Relaxed structures: P-1 In4Sn3O12(01-1) on Pnnm PtO2(110)

1 cell of In4Sn3O12(01-1) on 4 of PtO2(110), with [100] along [001]; the film is strained by +2.1% and +0.9% in the plane and −1.8% along its normal. The learned potential PET-MAD placed the film on the substrate, for up to three pairs of terminations. DFT then relaxed up to 6 Å on each side of the interface, with the rest of the substrate held and the rest of the film rigid, and the same atoms of each slab alone.

The strained slab of P-1 In4Sn3O12(01-1) alone (32 In, 96 O and 24 Sn atoms), relaxed in r2SCAN+rVV10:
152
Lattice="-6.3087 0 0 -3.1543 -12.7651 0 0 0 35.84" pbc="T T F"
O -6.178 -0.502 6.771
O -5.916 -4.247 7.02
O -2.999 -2.194 6.973
O -6.026 -11.724 7.234
O -5.789 -7.215 7.253
O -2.881 -5.989 7.287
O -4.578 -9.662 7.62
In -0.822 -2.333 7.552
Sn -4.066 -11.788 7.827
Sn -3.886 -7.743 7.764
Sn -7.111 -5.722 7.755
In -3.896 -3.908 7.805
In -4.17 -0.57 7.796
In -6.789 -9.837 7.876
O -8.248 -8.331 8.218
O -8.481 -11.277 8.375
O -1.744 -3.994 8.575
O -5.184 -2.265 8.783
O -1.421 -0.742 8.826
O -6.931 -6.128 9.718
O -4.202 -7.714 9.754
O -6.718 -9.77 10.015
O -4.093 -4.416 9.96
O -3.84 -0.17 10.065
O -4.294 -11.278 10.183
In -7.968 -7.874 10.416
In -8.34 -11.383 10.515
In -1.993 -4.38 10.677
Sn -1.929 -0.505 10.71
Sn -4.885 -9.384 10.813
Sn -4.862 -2.46 10.76
In -5.076 -5.99 10.897
O -2.756 -2.381 11.073
O -6.232 -0.929 11.256
O -2.851 -9.336 11.435
O -6.344 -3.923 11.377
O -2.642 -6.29 11.548
O -6.05 -7.789 11.64
O -8.134 -11.488 12.609
O -2.13 -0.241 12.696
O -5.029 -9.961 12.808
O -4.734 -2.563 12.877
O -4.863 -5.529 13.021
O -2.046 -4.134 13.217
In -5.984 -0.5 13.361
Sn -3.005 -9.852 13.483
Sn -6.229 -3.995 13.465
Sn -2.891 -6.018 13.552
In -2.803 -2.112 13.615
In -5.873 -7.927 13.706
In -6.245 -11.422 13.777
O -3.678 -7.926 13.906
O -7.436 -9.463 14.183
O -7.262 -6.378 14.162
O -0.702 -2.091 14.261
O -3.602 -11.581 14.504
O -4.106 -0.435 14.586
O -3.279 -5.83 15.542
O -5.936 -4.21 15.455
O -3.032 -2.554 15.784
O -5.936 -11.037 15.884
O -5.759 -7.949 15.864
O -3.207 -9.484 16.14
In -7.322 -9.482 16.341
In -6.951 -5.987 16.266
In -0.931 -2.532 16.429
Sn -3.996 -11.391 16.492
Sn -3.882 -7.557 16.562
Sn -3.811 -0.648 16.577
In -4.059 -4.146 16.682
O -1.685 -0.51 16.829
O -8.331 -11.881 17.021
O -1.857 -7.449 17.236
O -5.308 -2.082 17.166
O -1.599 -4.403 17.348
O -5.063 -5.923 17.438
O -7.102 -9.629 18.407
O -4.252 -11.148 18.495
O -3.997 -8.103 18.607
O -3.703 -0.705 18.675
O -3.832 -3.67 18.819
O -1.015 -2.276 19.016
In -8.107 -11.406 19.16
Sn -8.282 -7.994 19.282
Sn -5.198 -2.137 19.264
Sn -1.859 -4.159 19.351
In -1.771 -0.254 19.414
In -4.841 -6.069 19.505
In -5.214 -9.564 19.575
O -2.646 -6.067 19.704
O -6.404 -7.604 19.982
O -6.231 -4.52 19.961
O -5.979 -0.233 20.059
O -2.57 -9.722 20.302
O -6.228 -11.341 20.385
O -2.247 -3.972 21.34
O -4.904 -2.351 21.253
O -2.001 -0.695 21.582
O -4.904 -9.179 21.682
O -4.727 -6.09 21.662
O -2.175 -7.625 21.938
In -6.29 -7.624 22.139
In -5.919 -4.129 22.065
In -6.208 -0.674 22.228
Sn -2.964 -9.533 22.291
Sn -5.934 -11.555 22.375
Sn -2.85 -5.699 22.36
In -3.027 -2.287 22.48
O -3.808 -11.416 22.627
O -7.3 -10.023 22.82
O -7.134 -5.591 23.035
O -4.277 -0.224 22.965
O -6.876 -2.545 23.147
O -4.031 -4.064 23.236
O -6.112 -7.767 24.202
O -3.209 -9.267 24.297
O -3.002 -6.214 24.411
O -5.823 -11.619 24.466
O -2.781 -1.864 24.584
O -6.261 -0.404 24.767
In -7.085 -9.566 24.948
Sn -7.275 -6.165 25.032
Sn -0.776 -2.283 25.136
Sn -4.15 -0.33 25.081
In -3.866 -11.17 25.174
In -3.822 -4.17 25.335
In -4.185 -7.681 25.428
O -1.568 -4.274 25.656
O -5.438 -5.79 25.832
O -5.167 -2.612 25.781
O -8.076 -11.137 25.881
O -5.226 -9.422 26.127
O -7.957 -7.839 26.088
O -1.273 -2.048 27.027
O -3.831 -0.519 27.064
O -4.104 -11.544 27.284
O -3.689 -4.278 27.48
O -3.91 -7.237 27.623
In -8.266 -11.64 28.044
In -5.383 -5.739 27.98
Sn -1.793 -3.763 28.04
Sn -5.041 -9.804 28.101
Sn -1.959 -7.809 28.084
In -4.843 -2.223 28.051
O -7.596 -5.882 28.224
In -1.887 -0.446 28.293
O -2.949 -9.563 28.569
O -6.341 -8.276 28.605
O -6.132 -3.84 28.62
O -6.25 -11.28 28.822
O -6.014 -0.594 28.869
O -2.846 -2.276 29.073
